Relaxed crystal structures

Y2C3Sb (R-3m), relaxed in r2SCAN+rVV10:
{"group": "R-3m", "cell": {"a": 3.828, "c": 27.598}, "sites": [["Y", "6c", 0, 0, 0.2517], ["C", "3a", 0, 0, 0], ["C", "6c", 0, 0, 0.0477], ["Sb", "3b", 0, 0, 0.5]]}

Y2C3Sb (C2/m), relaxed in r2SCAN+rVV10:
{"group": "C2/m", "cell": {"a": 9.901, "b": 4.398, "c": 10.918, "beta": 114.29}, "sites": [["Y", "4i", 0.257, 0, 0.1287], ["Y", "4i", 0.0618, 0, 0.3337], ["Sb", "4i", 0.7752, 0, 0.3491], ["C", "8j", 0.0494, 0.1671, 0.9092], ["C", "4g", 0, 0.3331, 0]]}

Y2C3Sb (C2/m), no spin, relaxed in r2SCAN+rVV10:
{"group": "C2/m", "cell": {"a": 7.531, "b": 4.201, "c": 27.529, "beta": 92.68}, "sites": [["Y", "4i", 0.018, 0, 0.082], ["Y", "4i", 0.7024, 0, 0.2128], ["Y", "4i", 0.4386, 0, 0.3133], ["Y", "4i", 0.1332, 0, 0.4477], ["Sb", "4i", 0.3564, 0, 0.1428], ["Sb", "4i", 0.7865, 0, 0.381], ["C", "4i", 0.9925, 0, 0.2516], ["C", "4i", 0.1522, 0, 0.2716], ["C", "4i", 0.4206, 0, 0.4901], ["C", "4g", 0, 0.3321, 0], ["C", "8j", 0.1668, 0.168, -0.0002]]}

Y2C3Sb (C2/m), relaxed in r2SCAN+rVV10:
{"group": "C2/m", "cell": {"a": 7.49, "b": 4.133, "c": 70.796, "beta": 95.22}, "sites": [["Y", "4i", 0.0511, 0, 0.0547], ["Y", "4i", 0.7538, 0, 0.1061], ["Y", "4i", 0.5088, 0, 0.1457], ["Y", "4i", 0.2231, 0, 0.1987], ["Y", "4i", -0.0225, 0, 0.2396], ["Y", "4i", 0.6894, 0, 0.2924], ["Y", "4i", 0.4441, 0, 0.3332], ["Y", "4i", 0.156, 0, 0.386], ["Y", "4i", 0.9106, 0, 0.4268], ["Y", "4i", 0.6227, 0, 0.4796], ["Sb", "4i", 0.3978, 0, 0.0788], ["Sb", "4i", 0.8665, 0, 0.1724], ["Sb", "4i", 0.3334, 0, 0.266], ["Sb", "4i", 0.8, 0, 0.3596], ["Sb", "4i", 0.2667, 0, 0.4532], ["C", "4i", 0.051, 0, 0.1214], ["C", "4i", 0.2141, 0, 0.1294], ["C", "4i", 0.519, 0, 0.2152], ["C", "4i", 0.6812, 0, 0.2232], ["C", "4i", -0.0144, 0, 0.3088], ["C", "4i", 0.1479, 0, 0.3168], ["C", "4i", 0.4522, 0, 0.4024], ["C", "4i", 0.6144, 0, 0.4104], ["C", "4i", 0.9189, 0, 0.496], ["C", "8j", 0.0199, 0.3314, 0.0225], ["C", "8j", 0.1865, 0.168, 0.0224], ["C", "8j", 0.8534, 0.1682, 0.0225]]}

Y2C3Sb (C2/m), relaxed in r2SCAN+rVV10:
{"group": "C2/m", "cell": {"a": 7.531, "b": 4.19, "c": 27.473, "beta": 92.5}, "sites": [["Y", "4i", 0.0247, 0, 0.084], ["Y", "4i", 0.76, 0, 0.1793], ["Y", "4i", 0.4485, 0, 0.3138], ["Y", "4i", 0.1336, 0, 0.4479], ["Sb", "4i", 0.1076, 0, 0.2481], ["Sb", "4i", 0.7885, 0, 0.3803], ["C", "4i", 0.3149, 0, 0.1186], ["C", "4i", 0.4782, 0, 0.137], ["C", "4i", 0.4209, 0, 0.4899], ["C", "4g", 0, 0.3322, 0], ["C", "8j", 0.1668, 0.1679, -0.0002]]}

Y2C3Sb (P21/c), relaxed in r2SCAN+rVV10:
{"group": "P2_1/a", "cell": {"a": 7.396, "b": 4.295, "c": 27.571, "beta": 96.69}, "sites": [["Y", "4e", 0.0286, 0.0627, 0.0851], ["Y", "4e", 0.7248, 0.9414, 0.1792], ["Y", "4e", 0.4362, -0.0007, 0.314], ["Y", "4e", 0.1501, 0.0533, 0.4486], ["Sb", "4e", 0.0765, 0.0181, 0.2486], ["Sb", "4e", 0.7973, -0.0195, 0.381], ["C", "4e", 0.4139, 0.8813, 0.1205], ["C", "4e", 0.3303, 0.1232, 0.1366], ["C", "4e", 0.5482, 0.8873, 0.493], ["C", "4e", -0.0006, 0.3338, -0.0009], ["C", "4e", 0.1667, 0.1666, 0.0002], ["C", "4e", 0.1669, 0.8333, 0.0002]]}

Y2C3Sb (C2/m), no spin, relaxed in r2SCAN+rVV10:
{"group": "C2/m", "cell": {"a": 6.803, "b": 3.824, "c": 8.895, "beta": 97.03}, "sites": [["Y", "4i", 0.2116, 0, 0.765], ["C", "2a", 0, 0, 0], ["C", "4i", 0.1083, 0, 0.1329], ["Sb", "2d", 0, 0.5, 0.5]]}

Y2C3Te (C2/m), no spin, relaxed in r2SCAN+rVV10:
{"group": "C2/m", "cell": {"a": 7.289, "b": 4.007, "c": 7.871, "beta": 96.27}, "sites": [["Y", "4i", 0.2043, 0, 0.7701], ["C", "2a", 0, 0, 0], ["C", "4i", 0.1335, 0, 0.1266], ["Te", "2d", 0, 0.5, 0.5]]}

Y2C3Sb (Pc), relaxed in r2SCAN+rVV10:
{"group": "Pa", "cell": {"a": 7.355, "b": 4.302, "c": 27.554, "beta": 96.48}, "sites": [["Y", "2a", 0.0281, 0.3059, 0.0854], ["Y", "2a", 0.7076, 0.1934, 0.1801], ["Y", "2a", 0.3877, 0.2961, 0.2836], ["Y", "2a", 0.1081, 0.2597, 0.4181], ["Y", "2a", 0.8334, 0.2538, 0.5518], ["Y", "2a", 0.5585, 0.2604, 0.6856], ["Y", "2a", 0.2733, 0.3075, 0.8205], ["Y", "2a", 0.9678, 0.186, 0.9147], ["Sb", "2a", 0.7458, 0.2291, 0.3519], ["Sb", "2a", 0.4706, 0.2451, 0.4849], ["Sb", "2a", 0.1958, 0.2451, 0.6181], ["Sb", "2a", 0.9197, 0.2277, 0.751], ["C", "2a", 0.3985, 0.1302, 0.1191], ["C", "2a", 0.3297, 0.3774, 0.1384], ["C", "2a", 0.086, 0.3692, 0.224], ["C", "2a", 0.0056, 0.1354, 0.2416], ["C", "2a", 0.6659, 0.1272, 0.863], ["C", "2a", 0.5836, 0.37, 0.8795], ["C", "2a", -0.0063, 0.5837, -0.0004], ["C", "2a", -0.0051, 0.916, 0.0014], ["C", "2a", 0.161, 0.4166, 0.0006], ["C", "2a", 0.161, 0.0834, 0], ["C", "2a", 0.8275, 0.4164, 0.0005], ["C", "2a", 0.8273, 0.0833, -0.0004]]}

Y2C3Sb (Cm), relaxed in r2SCAN+rVV10:
{"group": "Cm", "cell": {"a": 7.488, "b": 4.139, "c": 70.334, "beta": 89.07}, "sites": [["Y", "2a", 0.9975, 0, 0.0566], ["Y", "2a", 0.7184, 0, 0.0943], ["Y", "2a", 0.4419, 0, 0.1365], ["Y", "2a", 0.1651, 0, 0.1773], ["Y", "2a", 0.889, 0, 0.2189], ["Y", "2a", 0.6125, 0, 0.2598], ["Y", "2a", 0.3362, 0, 0.3013], ["Y", "2a", 1.0599, 0, 0.3422], ["Y", "2a", 0.7834, 0, 0.3838], ["Y", "2a", 0.5017, 0, 0.4245], ["Y", "2a", 0.1567, 0, 0.4772], ["Y", "2a", 0.8075, 0, 0.5296], ["Y", "2a", 0.458, 0, 0.582], ["Y", "2a", 0.1084, 0, 0.6343], ["Y", "2a", 0.7588, 0, 0.6866], ["Y", "2a", 0.4091, 0, 0.7388], ["Y", "2a", 0.0595, 0, 0.7911], ["Y", "2a", 0.7098, 0, 0.8432], ["Y", "2a", 0.3599, 0, 0.8952], ["Y", "2a", 0.0082, 0, 0.9463], ["Sb", "2a", 0.8319, 0, 0.4514], ["Sb", "2a", 0.4824, 0, 0.5036], ["Sb", "2a", 0.1328, 0, 0.5559], ["Sb", "2a", 0.7832, 0, 0.6082], ["Sb", "2a", 0.4336, 0, 0.6604], ["Sb", "2a", 0.0839, 0, 0.7127], ["Sb", "2a", 0.7343, 0, 0.765], ["Sb", "2a", 0.3847, 0, 0.8173], ["Sb", "2a", 0.0349, 0, 0.8695], ["Sb", "2a", 0.6845, 0, 0.9216], ["C", "2a", 0.2797, 0, 0.0703], ["C", "2a", 0.4377, 0, 0.0781], ["C", "2a", 1.0023, 0, 0.1118], ["C", "2a", 0.1565, 0, 0.1196], ["C", "2a", 0.7271, 0, 0.1527], ["C", "2a", 0.8802, 0, 0.161], ["C", "2a", 0.4501, 0, 0.1941], ["C", "2a", 0.604, 0, 0.202], ["C", "2a", 0.174, 0, 0.2352], ["C", "2a", 0.3274, 0, 0.2434], ["C", "2a", 0.8975, 0, 0.2765], ["C", "2a", 0.0511, 0, 0.2845], ["C", "2a", 0.6213, 0, 0.3177], ["C", "2a", 0.7748, 0, 0.3258], ["C", "2a", 0.3445, 0, 0.359], ["C", "2a", 0.4981, 0, 0.3671], ["C", "2a", 1.0683, 0, 0.4003], ["C", "2a", 0.2219, 0, 0.4084], ["C", "4b", 0.9938, 0.3317, 0.0237], ["C", "4b", 0.1603, 0.1679, 0.0236], ["C", "4b", 0.8272, 0.1678, 0.0237], ["C", "4b", 0.0041, 0.3315, 0.9783], ["C", "4b", 0.1704, 0.1682, 0.9783], ["C", "4b", 0.8373, 0.1679, 0.9783]]}

Y2C3Sb (P1), no spin, relaxed in r2SCAN+rVV10:
{"group": "P1", "cell": {"a": 4.185, "b": 4.205, "c": 71.01, "alpha": 90.01, "beta": 89.66, "gamma": 118.67}, "sites": [["Y", "1a", 0, 0, 0.0568], ["Y", "1a", 0.7112, 0.4514, 0.0949], ["Y", "1a", 0.2618, 0.7705, 0.1372], ["Y", "1a", -0.0408, 0.2107, 0.1787], ["Y", "1a", 0.5091, 0.5102, 0.2211], ["Y", "1a", 0.2049, 0.9508, 0.2626], ["Y", "1a", 0.7536, 0.2503, 0.3048], ["Y", "1a", 0.4469, 0.689, 0.3466], ["Y", "1a", -0.0054, 0.9938, 0.3884], ["Y", "1a", 0.705, 0.4391, 0.4296], ["Y", "1a", 0.3723, 0.7657, 0.4819], ["Y", "1a", 0.0368, 0.0892, 0.534], ["Y", "1a", 0.7008, 0.4125, 0.586], ["Y", "1a", 0.3647, 0.7355, 0.6379], ["Y", "1a", 0.0286, 0.0585, 0.6897], ["Y", "1a", 0.6924, 0.3814, 0.7415], ["Y", "1a", 0.3562, 0.7042, 0.7934], ["Y", "1a", 0.0198, 0.027, 0.8451], ["Y", "1a", 0.6837, 0.3497, 0.8967], ["Y", "1a", 0.3487, 0.6715, 0.9474], ["Sb", "1a", 0.0414, 0.1062, 0.4564], ["Sb", "1a", 0.705, 0.4282, 0.5082], ["Sb", "1a", 0.3689, 0.751, 0.5601], ["Sb", "1a", 0.0327, 0.074, 0.6119], ["Sb", "1a", 0.6966, 0.3969, 0.6638], ["Sb", "1a", 0.3605, 0.7199, 0.7157], ["Sb", "1a", 0.0243, 0.0428, 0.7675], ["Sb", "1a", 0.688, 0.3656, 0.8193], ["Sb", "1a", 0.3518, 0.6885, 0.8711], ["Sb", "1a", 0.0159, 0.011, 0.9228], ["C", "1a", 0.2889, 0.5839, 0.0698], ["C", "1a", 0.4523, 0.9019, 0.0778], ["C", "1a", 0.1411, 0.1917, 0.1118], ["C", "1a", 0.8306, 0.0315, 0.1202], ["C", "1a", 0.5304, 0.3368, 0.1537], ["C", "1a", 0.6913, 0.6442, 0.1623], ["C", "1a", 0.3893, 0.9449, 0.1957], ["C", "1a", 0.0794, 0.7774, 0.2041], ["C", "1a", 0.7765, 0.077, 0.2376], ["C", "1a", 0.9384, 0.3852, 0.2461], ["C", "1a", 0.6346, 0.6843, 0.2795], ["C", "1a", 0.3245, 0.5176, 0.288], ["C", "1a", 0.0207, 0.8166, 0.3214], ["C", "1a", 0.1816, 0.1242, 0.3299], ["C", "1a", 0.8781, 0.4258, 0.3634], ["C", "1a", 0.5681, 0.2599, 0.3719], ["C", "1a", 0.2603, 0.5539, 0.4056], ["C", "1a", 0.4227, 0.8626, 0.414], ["C", "1a", 0.3334, -0.0066, 0.0241], ["C", "1a", 0.6686, -0.0049, 0.0241], ["C", "1a", 0.0001, 0.3264, 0.0241], ["C", "1a", 0.0016, 0.6619, 0.0241], ["C", "1a", 0.3348, 0.328, 0.0241], ["C", "1a", 0.6672, 0.6602, 0.0241], ["C", "1a", 0.3429, 0.0013, 0.9791], ["C", "1a", 0.6784, 0.0029, 0.9791], ["C", "1a", 0.0101, 0.3351, 0.9791], ["C", "1a", 0.0123, 0.6701, 0.9791], ["C", "1a", 0.3449, 0.3366, 0.979], ["C", "1a", 0.6765, 0.6686, 0.9791]]}

Y2C3Sb (Cm), no spin, relaxed in r2SCAN+rVV10:
{"group": "Cm", "cell": {"a": 7.397, "b": 4.201, "c": 21.396, "beta": 101.78}, "sites": [["Y", "2a", 0.0698, 0, 0.1153], ["Y", "2a", 0.8144, 0, 0.2319], ["Y", "2a", 0.5798, 0, 0.4084], ["Y", "2a", 0.348, 0, 0.5853], ["Y", "2a", 0.1231, 0, 0.7629], ["Y", "2a", 0.9257, 0, 0.8905], ["Sb", "2a", 0.197, 0, 0.3215], ["Sb", "2a", 0.9638, 0, 0.4969], ["Sb", "2a", 0.7311, 0, 0.6721], ["C", "2a", 0.4307, 0, 0.1624], ["C", "2a", 0.4348, 0, 0.8184], ["C", "2a", 0.6108, 0, 0.8447], ["C", "4b", 0.003, 0.3328, 0.0006], ["C", "4b", 0.1695, 0.1674, 0.0004], ["C", "4b", 0.8362, 0.1674, 0.001]]}

Y2C3Sb (P-1), relaxed in r2SCAN+rVV10:
{"group": "P-1", "cell": {"a": 4.309, "b": 7.374, "c": 27.297, "alpha": 88.56, "beta": 87.3, "gamma": 90.06}, "sites": [["Y", "2i", 0.0043, 0.48, 0.0836], ["Y", "2i", 0.1449, 0.8407, 0.8181], ["Y", "2i", 0.1764, 0.2502, 0.7001], ["Y", "2i", 0.2268, 0.584, 0.5665], ["Y", "2i", 0.2665, 0.9275, 0.4326], ["Y", "2i", 0.3014, 0.2837, 0.2985], ["Y", "2i", 0.3908, 0.0054, 0.0877], ["Y", "2i", 0.4511, 0.5956, 0.1806], ["C", "2i", 0.003, 0.5211, 0.7705], ["C", "2i", 0.0558, 0.7577, 0.1355], ["C", "2i", 0.1729, 0.1484, 0.8803], ["C", "2i", 0.1667, 0.6668, 0.0005], ["C", "2i", 0.1669, 0.3328, 1.0002], ["C", "2i", 0.1665, 0.9998, 0.9995], ["C", "2i", 0.2505, 0.5855, 0.748], ["C", "2i", 0.3008, 0.273, 0.1402], ["C", "2i", 0.3334, 0.1664, 1.001], ["C", "2i", 0.3341, 0.5, 0.999], ["C", "2i", 0.3335, 0.8334, 0.0004], ["C", "2i", 0.4393, 0.6529, 0.8806], ["Sb", "2i", 0.2161, 0.9077, 0.6351], ["Sb", "2i", 0.2522, 0.25, 0.5012], ["Sb", "2i", 0.2961, 0.5943, 0.3687], ["Sb", "2i", 0.3433, 0.9401, 0.2403]]}
